Relaxed crystal structures

Hf31RuO64 (P-42m), relaxed in r2SCAN:
{"group": "P-42m", "cell": {"a": 10.105, "c": 10.368}, "sites": [["Ru", "1a", 0, 0, 0], ["Hf", "1b", 0.5, 0.5, 0.5], ["Hf", "1c", 0, 0, 0.5], ["Hf", "1d", 0.5, 0.5, 0], ["Hf", "2e", 0.5, 0, 0], ["Hf", "2f", 0.5, 0, 0.5], ["Hf", "4n", 0.2481, 0.2481, 0.0003], ["Hf", "4n", 0.2506, 0.2506, 0.5004], ["Hf", "8o", 0.2481, -0.001, 0.2497], ["Hf", "8o", 0.25, 0.4993, 0.2492], ["O", "4n", 0.1181, 0.1181, 0.101], ["O", "4n", 0.1248, 0.1248, 0.35], ["O", "4n", 0.1248, 0.1248, 0.6007], ["O", "4n", 0.1301, 0.1301, 0.8538], ["O", "4n", 0.3759, 0.3759, 0.0985], ["O", "4n", 0.3746, 0.3746, 0.349], ["O", "4n", 0.3754, 0.3754, 0.5991], ["O", "4n", 0.3727, 0.3727, 0.8487], ["O", "8o", 0.3676, 0.1287, 0.1512], ["O", "8o", 0.375, 0.1248, 0.4015], ["O", "8o", 0.3748, 0.1255, 0.652], ["O", "8o", 0.3791, 0.1247, 0.9012]]}

Hf31WO64 (P-42m), relaxed in r2SCAN:
{"group": "P-42m", "cell": {"a": 10.11, "c": 10.383}, "sites": [["W", "1a", 0, 0, 0], ["Hf", "1b", 0.5, 0.5, 0.5], ["Hf", "1c", 0, 0, 0.5], ["Hf", "1d", 0.5, 0.5, 0], ["Hf", "2e", 0.5, 0, 0], ["Hf", "2f", 0.5, 0, 0.5], ["Hf", "4n", 0.2487, 0.2487, 0.0006], ["Hf", "4n", 0.2504, 0.2504, 0.5003], ["Hf", "8o", 0.249, -0.0006, 0.25], ["Hf", "8o", 0.2501, 0.4996, 0.2494], ["O", "4n", 0.1213, 0.1213, 0.0997], ["O", "4n", 0.1246, 0.1246, 0.3492], ["O", "4n", 0.125, 0.125, 0.5997], ["O", "4n", 0.1276, 0.1276, 0.8521], ["O", "4n", 0.3753, 0.3753, 0.0983], ["O", "4n", 0.3746, 0.3746, 0.3487], ["O", "4n", 0.3753, 0.3753, 0.5987], ["O", "4n", 0.3742, 0.3742, 0.8484], ["O", "8o", 0.3712, 0.1267, 0.1516], ["O", "8o", 0.3748, 0.1247, 0.4017], ["O", "8o", 0.375, 0.1254, 0.6521], ["O", "8o", 0.3772, 0.1251, 0.9017]]}

BiHf23O48 (F222), relaxed in r2SCAN:
{"group": "F222", "cell": {"a": 20.299, "b": 30.442, "c": 10.443}, "sites": [["Bi", "4a", 0, 0, 0], ["Bi", "4c", 0.25, 0.25, 0.25], ["Hf", "4b", 0, 0, 0.5], ["Hf", "4d", 0.25, 0.25, 0.75], ["Hf", "16k", 0.1261, -0.0008, 0.2536], ["Hf", "8e", 0.2481, 0, 0], ["Hf", "16k", 0, 0.0843, 0.2532], ["Hf", "8f", 0, 0.167, 0], ["Hf", "8f", 0, 0.3328, 0], ["Hf", "8j", -0.0008, 0.25, 0.25], ["Hf", "16k", 0.1265, 0.085, -0.0038], ["Hf", "16k", 0.126, 0.0834, 0.4983], ["Hf", "16k", 0.1239, 0.1663, 0.2531], ["Hf", "16k", 0.1253, 0.1673, 0.7459], ["Hf", "16k", 0.1251, 0.2487, -0.0027], ["Hf", "8i", 0.25, 0.0826, 0.25], ["Hf", "8i", 0.25, 0.584, 0.25], ["Hf", "16k", 0.2494, 0.1673, -0.0014], ["O", "16k", 0.0628, 0.0419, 0.0966], ["O", "16k", 0.0626, 0.0414, 0.3446], ["O", "16k", 0.0624, 0.042, 0.5948], ["O", "16k", 0.0634, 0.0426, 0.8438], ["O", "16k", 0.0649, 0.1243, 0.1505], ["O", "16k", 0.0603, 0.1239, 0.4023], ["O", "16k", 0.0638, 0.125, 0.6511], ["O", "16k", 0.0611, 0.1254, 0.9011], ["O", "16k", 0.0573, 0.2106, 0.0973], ["O", "16k", 0.0599, 0.2068, 0.346], ["O", "16k", 0.063, 0.2081, 0.597], ["O", "16k", 0.0663, 0.2092, 0.8473], ["O", "16k", 0.1872, 0.0399, 0.1526], ["O", "16k", 0.1875, 0.0404, 0.4026], ["O", "16k", 0.1874, 0.0428, 0.6516], ["O", "16k", 0.1882, 0.0427, 0.9013], ["O", "16k", 0.1933, 0.1214, 0.0949], ["O", "16k", 0.1839, 0.1228, 0.3448], ["O", "16k", 0.1885, 0.1249, 0.597], ["O", "16k", 0.186, 0.1255, 0.8473], ["O", "16k", 0.1812, 0.2041, 0.1368], ["O", "16k", 0.1837, 0.206, 0.4035], ["O", "16k", 0.1871, 0.2084, 0.65], ["O", "16k", 0.1901, 0.2093, 0.8968]]}

PdHf31O64 (Cmm2), relaxed in r2SCAN:
{"group": "Cmm2", "cell": {"a": 14.18, "b": 14.464, "c": 10.433}, "sites": [["Pd", "2a", 0, 0, -0.0346], ["Hf", "2a", 0, 0, 0.5142], ["Hf", "2b", 0, 0.5, 0.002], ["Hf", "2b", 0, 0.5, 0.494], ["Hf", "4d", 0.2374, 0, 0.0099], ["Hf", "4d", 0.2524, 0, 0.4981], ["Hf", "4e", 0, 0.2549, 0.0125], ["Hf", "4e", 0, 0.2541, 0.4966], ["Hf", "4c", 0.25, 0.25, -0.0117], ["Hf", "4c", 0.25, 0.25, 0.5012], ["Hf", "8f", 0.1206, 0.1247, 0.2597], ["Hf", "8f", 0.1277, 0.1281, 0.75], ["Hf", "8f", 0.3705, 0.1238, 0.2463], ["Hf", "8f", 0.3773, 0.1225, 0.753], ["O", "4d", 0.1043, 0, 0.097], ["O", "4d", 0.1213, 0, 0.3521], ["O", "4d", 0.1314, 0, 0.6021], ["O", "4d", 0.1148, 0, 0.8487], ["O", "4d", 0.3709, 0, 0.0955], ["O", "4d", 0.3732, 0, 0.3472], ["O", "4d", 0.377, 0, 0.5986], ["O", "4d", 0.3778, 0, 0.8472], ["O", "8f", 0.1321, 0.2655, 0.0962], ["O", "8f", 0.1271, 0.2525, 0.3484], ["O", "8f", 0.1225, 0.2413, 0.5974], ["O", "8f", 0.1292, 0.2525, 0.8459], ["O", "4e", 0, 0.1566, 0.1689], ["O", "4e", 0, 0.1251, 0.4121], ["O", "4e", 0, 0.1135, 0.6634], ["O", "4e", 0, 0.1339, 0.9159], ["O", "4e", 0, 0.3804, 0.1541], ["O", "4e", 0, 0.3763, 0.4], ["O", "4e", 0, 0.3711, 0.6495], ["O", "4e", 0, 0.3754, 0.9023], ["O", "8f", 0.2404, 0.1137, 0.1546], ["O", "8f", 0.2484, 0.1247, 0.4035], ["O", "8f", 0.2543, 0.1289, 0.6522], ["O", "8f", 0.2443, 0.1213, 0.902]]}

NiHf31O64 (Cmm2), relaxed in r2SCAN:
{"group": "Cmm2", "cell": {"a": 14.137, "b": 14.456, "c": 10.428}, "sites": [["Ni", "2a", 0, 0, -0.0345], ["Hf", "2a", 0, 0, 0.5154], ["Hf", "2b", 0, 0.5, -0.0022], ["Hf", "2b", 0, 0.5, 0.4945], ["Hf", "4d", 0.2305, 0, 0.0117], ["Hf", "4d", 0.2524, 0, 0.4964], ["Hf", "4e", 0, 0.2518, 0.0108], ["Hf", "4e", 0, 0.2572, 0.4949], ["Hf", "4c", 0.25, 0.25, -0.0143], ["Hf", "4c", 0.25, 0.25, 0.5027], ["Hf", "8f", 0.1199, 0.1261, 0.2633], ["Hf", "8f", 0.1278, 0.126, 0.7506], ["Hf", "8f", 0.3704, 0.1225, 0.2423], ["Hf", "8f", 0.3781, 0.1235, 0.7532], ["O", "4d", 0.0962, 0, 0.0933], ["O", "4d", 0.1182, 0, 0.3528], ["O", "4d", 0.1325, 0, 0.6047], ["O", "4d", 0.1117, 0, 0.8543], ["O", "4d", 0.3692, 0, 0.0919], ["O", "4d", 0.3698, 0, 0.3452], ["O", "4d", 0.3762, 0, 0.5962], ["O", "4d", 0.3846, 0, 0.8422], ["O", "8f", 0.1333, 0.267, 0.095], ["O", "8f", 0.1272, 0.2549, 0.3486], ["O", "8f", 0.1213, 0.2412, 0.598], ["O", "8f", 0.1274, 0.2502, 0.8466], ["O", "4e", 0, 0.1611, 0.1725], ["O", "4e", 0, 0.1266, 0.4149], ["O", "4e", 0, 0.1108, 0.6661], ["O", "4e", 0, 0.1269, 0.9221], ["O", "4e", 0, 0.3815, 0.1512], ["O", "4e", 0, 0.3786, 0.3963], ["O", "4e", 0, 0.3722, 0.6464], ["O", "4e", 0, 0.3726, 0.9011], ["O", "8f", 0.2374, 0.1117, 0.1544], ["O", "8f", 0.2451, 0.125, 0.4037], ["O", "8f", 0.2546, 0.1302, 0.6522], ["O", "8f", 0.2466, 0.12, 0.9005]]}

AuHf23O48 (Imm2), relaxed in r2SCAN:
{"group": "Imm2", "cell": {"a": 14.312, "b": 21.566, "c": 10.474}, "sites": [["Au", "2a", 0, 0, -0.034], ["Au", "2b", 0, 0.5, 0.0099], ["Hf", "2a", 0, 0, 0.5142], ["Hf", "2b", 0, 0.5, 0.4889], ["Hf", "4d", 0, 0.1717, 0.0178], ["Hf", "4d", 0, 0.1732, 0.4904], ["Hf", "4d", 0, 0.3414, -0.0162], ["Hf", "4d", 0, 0.337, 0.5053], ["Hf", "4c", 0.2403, 0, 0.0113], ["Hf", "4c", 0.2461, 0, 0.4845], ["Hf", "8e", 0.2485, 0.1658, -0.0108], ["Hf", "8e", 0.2446, 0.1677, 0.5115], ["Hf", "8e", 0.1217, 0.0867, 0.2597], ["Hf", "8e", 0.1247, 0.087, 0.7509], ["Hf", "8e", 0.1273, 0.2525, 0.2457], ["Hf", "8e", 0.1224, 0.2516, 0.7571], ["Hf", "8e", 0.1279, 0.42, 0.2467], ["Hf", "8e", 0.1269, 0.4199, 0.7394], ["O", "4c", 0.1056, 0, 0.0929], ["O", "4c", 0.1198, 0, 0.3453], ["O", "4c", 0.1317, 0, 0.6013], ["O", "4c", 0.1108, 0, 0.8473], ["O", "8e", 0.1323, 0.1716, 0.1014], ["O", "8e", 0.1223, 0.1718, 0.3536], ["O", "8e", 0.1146, 0.1678, 0.6042], ["O", "8e", 0.122, 0.168, 0.8519], ["O", "8e", 0.1193, 0.3324, 0.0916], ["O", "8e", 0.1372, 0.3348, 0.3421], ["O", "8e", 0.1302, 0.341, 0.5913], ["O", "8e", 0.116, 0.3385, 0.8394], ["O", "4c", 0.3416, 0, 0.6236], ["O", "4c", 0.3836, 0, 0.8521], ["O", "4c", 0.3729, 0, 0.0924], ["O", "4c", 0.3497, 0, 0.336], ["O", "4d", 0, 0.1021, 0.1711], ["O", "4d", 0, 0.085, 0.4148], ["O", "4d", 0, 0.0745, 0.6646], ["O", "4d", 0, 0.089, 0.9195], ["O", "4d", 0, 0.2452, 0.1601], ["O", "4d", 0, 0.2575, 0.4017], ["O", "4d", 0, 0.2601, 0.6536], ["O", "4d", 0, 0.2529, 0.9065], ["O", "4d", 0, 0.4267, 0.1387], ["O", "4d", 0, 0.4135, 0.3891], ["O", "4d", 0, 0.4199, 0.6419], ["O", "4d", 0, 0.4282, 0.8872], ["O", "8e", 0.2417, 0.0762, 0.1535], ["O", "8e", 0.2401, 0.0873, 0.4064], ["O", "8e", 0.247, 0.0984, 0.659], ["O", "8e", 0.2429, 0.0789, 0.8999], ["O", "8e", 0.2558, 0.2544, 0.1545], ["O", "8e", 0.2583, 0.2483, 0.4039]]}

BiHf23O48 (Imm2), relaxed in r2SCAN:
{"group": "Imm2", "cell": {"a": 14.306, "b": 21.611, "c": 10.453}, "sites": [["Bi", "2a", 0, 0, -0.0128], ["Bi", "2b", 0, 0.5, -0.002], ["Hf", "2a", 0, 0, 0.5074], ["Hf", "2b", 0, 0.5, 0.5039], ["Hf", "4d", 0, 0.17, 0.0115], ["Hf", "4d", 0, 0.1692, 0.4955], ["Hf", "4d", 0, 0.333, 0.0029], ["Hf", "4d", 0, 0.3354, 0.499], ["Hf", "4c", 0.2508, 0, 0.0048], ["Hf", "4c", 0.2491, 0, 0.4945], ["Hf", "8e", 0.2505, 0.1659, -0.0012], ["Hf", "8e", 0.2482, 0.1679, 0.5019], ["Hf", "8e", 0.1238, 0.0847, 0.2567], ["Hf", "8e", 0.1265, 0.0854, 0.7492], ["Hf", "8e", 0.1278, 0.2515, 0.2498], ["Hf", "8e", 0.1237, 0.2498, 0.7532], ["Hf", "8e", 0.1257, 0.4185, 0.2532], ["Hf", "8e", 0.1251, 0.4156, 0.748], ["O", "4c", 0.1179, 0, 0.1004], ["O", "4c", 0.1207, 0, 0.3482], ["O", "4c", 0.1301, 0, 0.5994], ["O", "4c", 0.1214, 0, 0.8454], ["O", "8e", 0.1291, 0.169, 0.0998], ["O", "8e", 0.124, 0.1684, 0.35], ["O", "8e", 0.1197, 0.1672, 0.6008], ["O", "8e", 0.1233, 0.1674, 0.8503], ["O", "8e", 0.1245, 0.3273, 0.0951], ["O", "8e", 0.1247, 0.3349, 0.3468], ["O", "8e", 0.1258, 0.3393, 0.5966], ["O", "8e", 0.1363, 0.3328, 0.8459], ["O", "4c", 0.3619, 0, 0.6145], ["O", "4c", 0.3728, 0, 0.856], ["O", "4c", 0.3744, 0, 0.0998], ["O", "4c", 0.3676, 0, 0.3464], ["O", "4d", 0, 0.0929, 0.1604], ["O", "4d", 0, 0.084, 0.4091], ["O", "4d", 0, 0.078, 0.6585], ["O", "4d", 0, 0.0866, 0.9068], ["O", "4d", 0, 0.2459, 0.1568], ["O", "4d", 0, 0.2525, 0.4039], ["O", "4d", 0, 0.2566, 0.654], ["O", "4d", 0, 0.2517, 0.9035], ["O", "4d", 0, 0.4117, 0.1541], ["O", "4d", 0, 0.4183, 0.4007], ["O", "4d", 0, 0.4199, 0.649], ["O", "4d", 0, 0.4083, 0.8875], ["O", "8e", 0.2464, 0.0789, 0.1547], ["O", "8e", 0.244, 0.0839, 0.4061], ["O", "8e", 0.2506, 0.0924, 0.6553], ["O", "8e", 0.2468, 0.0823, 0.9034], ["O", "8e", 0.2542, 0.2508, 0.1529], ["O", "8e", 0.246, 0.252, 0.4036]]}

HfO2 (P42/nmc), relaxed in PBE0:
{"group": "P4_2/nmc", "origin": 2, "cell": {"a": 3.577, "c": 5.186}, "sites": [["Hf", "2a", 0.75, 0.25, 0.75], ["O", "4d", 0.25, 0.25, 0.0512]]}

BiHf23O48 (Cm), relaxed in r2SCAN:
{"group": "Im", "cell": {"a": 14.322, "b": 21.589, "c": 10.451, "beta": 89.56}, "sites": [["Bi", "2a", -0.0026, 0, -0.0157], ["Bi", "2a", 0.2497, 0, -0.002], ["Hf", "2a", 0.5009, 0, -0.0006], ["Hf", "2a", 0.7486, 0, 0.0014], ["Hf", "2a", -0.0006, 0, 0.508], ["Hf", "2a", 0.2511, 0, 0.5], ["Hf", "2a", 0.5008, 0, 0.5022], ["Hf", "2a", 0.7496, 0, 0.4966], ["Hf", "4b", 0.1216, 0.0832, 0.2558], ["Hf", "4b", 0.3737, 0.0822, 0.2511], ["Hf", "4b", 0.6254, 0.0835, 0.2502], ["Hf", "4b", 0.8746, 0.0847, 0.255], ["Hf", "4b", 0.1262, 0.0863, 0.7449], ["Hf", "4b", 0.3734, 0.0844, 0.7482], ["Hf", "4b", 0.624, 0.0832, 0.7515], ["Hf", "4b", 0.8719, 0.0855, 0.7483], ["Hf", "4b", -0.0005, 0.1712, 0.0068], ["Hf", "4b", 0.2521, 0.1678, 0.0027], ["Hf", "4b", 0.5023, 0.1665, 0.0004], ["Hf", "4b", 0.7501, 0.1674, -0.0053], ["Hf", "4b", 0.0008, 0.1673, 0.4984], ["Hf", "4b", 0.2503, 0.1657, 0.4986], ["Hf", "4b", 0.5004, 0.1645, 0.5015], ["Hf", "4b", 0.751, 0.1674, 0.5033], ["Hf", "4b", 0.1244, 0.2499, 0.2492], ["Hf", "4b", 0.3762, 0.2483, 0.2524], ["Hf", "4b", 0.1233, 0.2511, 0.7529], ["Hf", "4b", 0.3713, 0.2493, 0.7489], ["O", "2a", 0.1048, 0, 0.1146], ["O", "2a", 0.1272, 0, 0.3512], ["O", "2a", 0.126, 0, 0.597], ["O", "2a", 0.1157, 0, 0.8421], ["O", "2a", 0.3842, 0, 0.1108], ["O", "2a", 0.3744, 0, 0.3519], ["O", "2a", 0.3767, 0, 0.599], ["O", "2a", 0.3798, 0, 0.8465], ["O", "2a", 0.623, 0, 0.0985], ["O", "2a", 0.6282, 0, 0.347], ["O", "2a", 0.6257, 0, 0.5986], ["O", "2a", 0.632, 0, 0.8489], ["O", "2a", 0.8809, 0, 0.1009], ["O", "2a", 0.8748, 0, 0.3464], ["O", "2a", 0.8706, 0, 0.597], ["O", "2a", 0.8753, 0, 0.8448], ["O", "4b", -0.0013, 0.0979, 0.1611], ["O", "4b", 0.0001, 0.0826, 0.4059], ["O", "4b", -0.0017, 0.0792, 0.6574], ["O", "4b", -0.0049, 0.0865, 0.9073], ["O", "4b", 0.2473, 0.0874, 0.1535], ["O", "4b", 0.2502, 0.0828, 0.4007], ["O", "4b", 0.2513, 0.0813, 0.6471], ["O", "4b", 0.2482, 0.092, 0.8869], ["O", "4b", 0.501, 0.0882, 0.1549], ["O", "4b", 0.5015, 0.0823, 0.4028], ["O", "4b", 0.5011, 0.0833, 0.6533], ["O", "4b", 0.5056, 0.0826, 0.9047], ["O", "4b", 0.7519, 0.0793, 0.1531], ["O", "4b", 0.7522, 0.0842, 0.4036], ["O", "4b", 0.748, 0.0858, 0.6522], ["O", "4b", 0.7538, 0.0834, 0.9036], ["O", "4b", 0.1273, 0.1745, 0.0946], ["O", "4b", 0.1264, 0.1667, 0.3472], ["O", "4b", 0.1238, 0.1604, 0.5956], ["O", "4b", 0.1122, 0.1681, 0.8451], ["O", "4b", 0.3757, 0.1686, 0.0976], ["O", "4b", 0.3734, 0.1652, 0.3479], ["O", "4b", 0.3749, 0.1643, 0.598], ["O", "4b", 0.3846, 0.167, 0.8477], ["O", "4b", 0.6287, 0.1673, 0.099], ["O", "4b", 0.6267, 0.1662, 0.349], ["O", "4b", 0.6239, 0.1681, 0.5979], ["O", "4b", 0.6277, 0.1662, 0.8473], ["O", "4b", 0.8687, 0.1722, 0.0986], ["O", "4b", 0.8753, 0.1686, 0.3499], ["O", "4b", 0.8771, 0.1639, 0.5977], ["O", "4b", 0.8753, 0.168, 0.8471], ["O", "4b", -0.0021, 0.2502, 0.1545], ["O", "4b", 0.0067, 0.2498, 0.4046], ["O", "4b", 0.0012, 0.2492, 0.6522], ["O", "4b", -0.0035, 0.2535, 0.9043], ["O", "4b", 0.2529, 0.2538, 0.1542], ["O", "4b", 0.2503, 0.249, 0.4028], ["O", "4b", 0.2466, 0.2428, 0.6544], ["O", "4b", 0.25, 0.249, 0.902]]}

BiHf23O48 (Imm2), relaxed in r2SCAN:
{"group": "Imm2", "cell": {"a": 14.314, "b": 21.681, "c": 10.445}, "sites": [["Bi", "4c", 0.1272, 0, -0.0106], ["Hf", "4c", 0.1326, 0, 0.5003], ["Hf", "4c", 0.3764, 0, 0.0004], ["Hf", "4c", 0.3772, 0, 0.5019], ["Hf", "8e", 0.1267, 0.1689, -0.0016], ["Hf", "8e", 0.1249, 0.1662, 0.4976], ["Hf", "8e", 0.1258, 0.3346, 0.0026], ["Hf", "8e", 0.125, 0.333, 0.4984], ["Hf", "4d", 0, 0.0952, 0.2475], ["Hf", "4d", 0, 0.0885, 0.7445], ["Hf", "4d", 0, 0.2543, 0.2476], ["Hf", "4d", 0, 0.2525, 0.75], ["Hf", "4d", 0, 0.4174, 0.2531], ["Hf", "4d", 0, 0.4165, 0.7522], ["Hf", "8e", 0.2489, 0.0826, 0.2506], ["Hf", "8e", 0.2484, 0.0848, 0.7476], ["Hf", "8e", 0.2507, 0.2487, 0.2518], ["O", "2a", 0, 0, 0.1564], ["O", "2a", 0, 0, 0.301], ["O", "2a", 0, 0, 0.5532], ["O", "2a", 0, 0, 0.8167], ["O", "4d", 0, 0.1708, 0.0975], ["O", "4d", 0, 0.1727, 0.3499], ["O", "4d", 0, 0.161, 0.596], ["O", "4d", 0, 0.1709, 0.848], ["O", "4d", 0, 0.3332, 0.098], ["O", "4d", 0, 0.3344, 0.3493], ["O", "4d", 0, 0.3298, 0.5983], ["O", "4d", 0, 0.334, 0.8498], ["O", "2b", 0, 0.5, 0.1019], ["O", "2b", 0, 0.5, 0.3508], ["O", "2b", 0, 0.5, 0.6019], ["O", "2b", 0, 0.5, 0.8493], ["O", "4c", 0.2561, 0, 0.1088], ["O", "4c", 0.2462, 0, 0.3519], ["O", "4c", 0.2556, 0, 0.6019], ["O", "4c", 0.2507, 0, 0.8486], ["O", "8e", 0.2522, 0.1728, 0.096], ["O", "8e", 0.2475, 0.1652, 0.347], ["O", "8e", 0.2484, 0.1622, 0.5964], ["O", "8e", 0.2556, 0.1674, 0.8457], ["O", "8e", 0.1268, 0.0935, 0.1497], ["O", "8e", 0.1184, 0.0831, 0.3965], ["O", "8e", 0.1257, 0.0784, 0.6459], ["O", "8e", 0.1254, 0.0912, 0.8877], ["O", "8e", 0.1259, 0.2539, 0.1534], ["O", "8e", 0.126, 0.2496, 0.4041], ["O", "8e", 0.1239, 0.2449, 0.6542], ["O", "8e", 0.1298, 0.2524, 0.9032], ["O", "8e", 0.1233, 0.4156, 0.1546], ["O", "8e", 0.124, 0.4173, 0.4057], ["O", "8e", 0.1248, 0.413, 0.6548], ["O", "8e", 0.1257, 0.4176, 0.9041]]}

NiHf31O64 (Cm), relaxed in r2SCAN:
{"group": "Cm", "cell": {"a": 14.901, "b": 13.797, "c": 10.38, "beta": 89.15}, "sites": [["Hf", "2a", 0, 0, 0], ["Hf", "2a", -0.0021, 0, 0.5003], ["Hf", "2a", 0.2452, 0, 0.4936], ["Hf", "2a", 0.2555, 0, 0.9798], ["Hf", "2a", 0.4953, 0, 0.4968], ["Hf", "2a", 0.7563, 0, 0.987], ["Hf", "2a", 0.7501, 0, 0.497], ["Hf", "4b", 0.1221, 0.1237, 0.2348], ["Hf", "4b", 0.1199, 0.1283, 0.7424], ["Hf", "4b", 0.1263, 0.3749, 0.2406], ["Hf", "4b", 0.1184, 0.3805, 0.7374], ["Hf", "4b", 0.2464, 0.2506, 0.0069], ["Hf", "4b", 0.2451, 0.2493, 0.4985], ["Hf", "4b", 0.3665, 0.124, 0.7333], ["Hf", "4b", 0.3724, 0.1233, 0.233], ["Hf", "4b", 0.3759, 0.3749, 0.2387], ["Hf", "4b", 0.3718, 0.3731, 0.7382], ["Hf", "4b", 0.5017, 0.2395, 0.9862], ["Hf", "4b", 0.4979, 0.2498, 0.4958], ["Ni", "2a", 0.5096, 0, 0.0341], ["O", "2a", 0.1233, 0, 0.588], ["O", "2a", 0.127, 0, 0.0849], ["O", "2a", 0.1557, 0, 0.3319], ["O", "2a", 0.1516, 0, 0.8301], ["O", "2a", 0.3703, 0, 0.5845], ["O", "2a", 0.3786, 0, 0.0795], ["O", "2a", 0.3609, 0, 0.8306], ["O", "2a", 0.4073, 0, 0.3314], ["O", "2a", 0.6301, 0, 0.0813], ["O", "2a", 0.6248, 0, 0.5857], ["O", "2a", 0.6631, 0, 0.3298], ["O", "2a", 0.6682, 0, 0.8269], ["O", "2a", 0.8757, 0, 0.0922], ["O", "2a", 0.8734, 0, 0.5928], ["O", "2a", 0.9053, 0, 0.3368], ["O", "2a", 0.8945, 0, 0.8391], ["O", "4b", 0.0039, 0.3883, 0.1473], ["O", "4b", 0.0006, 0.1228, 0.1468], ["O", "4b", -0.0044, 0.3819, 0.6477], ["O", "4b", -0.0013, 0.124, 0.6467], ["O", "4b", 0.0304, 0.1249, 0.4015], ["O", "4b", 0.0251, 0.1249, 0.9013], ["O", "4b", 0.0353, 0.376, 0.4032], ["O", "4b", 0.0192, 0.3994, 0.9097], ["O", "4b", 0.1216, 0.2532, 0.0959], ["O", "4b", 0.1211, 0.2531, 0.5931], ["O", "4b", 0.1313, 0.2596, 0.8453], ["O", "4b", 0.1567, 0.2485, 0.3355], ["O", "4b", 0.253, 0.3735, 0.1475], ["O", "4b", 0.2447, 0.1288, 0.6408], ["O", "4b", 0.2501, 0.124, 0.1417], ["O", "4b", 0.2477, 0.3718, 0.648], ["O", "4b", 0.2628, 0.1368, 0.8902], ["O", "4b", 0.2833, 0.3732, 0.4029], ["O", "4b", 0.2819, 0.1251, 0.398], ["O", "4b", 0.2821, 0.3674, 0.9013], ["O", "4b", 0.3779, 0.2438, 0.0843], ["O", "4b", 0.374, 0.25, 0.585], ["O", "4b", 0.4118, 0.2469, 0.3272], ["O", "4b", 0.4118, 0.2447, 0.8273]]}

Hf31RuO64 (Cm), relaxed in r2SCAN:
{"group": "Cm", "cell": {"a": 15.119, "b": 13.673, "c": 10.307, "beta": 90.04}, "sites": [["Hf", "2a", 0, 0, 0], ["Hf", "2a", 0.0001, 0, 0.5003], ["Hf", "2a", 0.2493, 0, 0.5012], ["Hf", "2a", 0.2508, 0, 0.9974], ["Hf", "2a", 0.4988, 0, 0.5004], ["Hf", "2a", 0.7493, 0, 0.9984], ["Hf", "2a", 0.7502, 0, 0.4993], ["Hf", "4b", 0.1244, 0.1247, 0.238], ["Hf", "4b", 0.1244, 0.1259, 0.7395], ["Hf", "4b", 0.1239, 0.3747, 0.2382], ["Hf", "4b", 0.1241, 0.3768, 0.738], ["Hf", "4b", 0.2487, 0.2508, 0.0015], ["Hf", "4b", 0.2496, 0.2502, 0.501], ["Hf", "4b", 0.3749, 0.1238, 0.7406], ["Hf", "4b", 0.3747, 0.1253, 0.2384], ["Hf", "4b", 0.3748, 0.3754, 0.2369], ["Hf", "4b", 0.375, 0.3747, 0.7381], ["Hf", "4b", 0.4998, 0.2462, 0.9984], ["Hf", "4b", 0.4996, 0.25, 0.5004], ["Ru", "2a", 0.5001, 0, 0.0089], ["O", "2a", 0.1264, 0, 0.5923], ["O", "2a", 0.1273, 0, 0.0909], ["O", "2a", 0.1629, 0, 0.3356], ["O", "2a", 0.1636, 0, 0.8347], ["O", "2a", 0.3758, 0, 0.5951], ["O", "2a", 0.3788, 0, 0.0903], ["O", "2a", 0.4092, 0, 0.8432], ["O", "2a", 0.4125, 0, 0.3352], ["O", "2a", 0.6214, 0, 0.0899], ["O", "2a", 0.6264, 0, 0.5897], ["O", "2a", 0.6634, 0, 0.3327], ["O", "2a", 0.6695, 0, 0.8311], ["O", "2a", 0.8762, 0, 0.0905], ["O", "2a", 0.8765, 0, 0.5915], ["O", "2a", 0.9135, 0, 0.3343], ["O", "2a", 0.9133, 0, 0.8343], ["O", "4b", 0.0005, 0.3753, 0.1438], ["O", "4b", 0.0014, 0.125, 0.1469], ["O", "4b", 0.0009, 0.3763, 0.6461], ["O", "4b", 0.0017, 0.125, 0.647], ["O", "4b", 0.0384, 0.1251, 0.4039], ["O", "4b", 0.0384, 0.1255, 0.9044], ["O", "4b", 0.0376, 0.3751, 0.4024], ["O", "4b", 0.0385, 0.3825, 0.9038], ["O", "4b", 0.1259, 0.2503, 0.0931], ["O", "4b", 0.1261, 0.2506, 0.5922], ["O", "4b", 0.159, 0.2527, 0.8375], ["O", "4b", 0.1634, 0.25, 0.3348], ["O", "4b", 0.2502, 0.3772, 0.146], ["O", "4b", 0.2513, 0.1259, 0.6481], ["O", "4b", 0.252, 0.1238, 0.1472], ["O", "4b", 0.2516, 0.3745, 0.6467], ["O", "4b", 0.2855, 0.1276, 0.9029], ["O", "4b", 0.2885, 0.375, 0.403], ["O", "4b", 0.2885, 0.1249, 0.4047], ["O", "4b", 0.2899, 0.3736, 0.9041], ["O", "4b", 0.376, 0.2503, 0.0909], ["O", "4b", 0.3767, 0.2503, 0.5915], ["O", "4b", 0.4137, 0.2501, 0.3338], ["O", "4b", 0.4157, 0.2486, 0.8338]]}
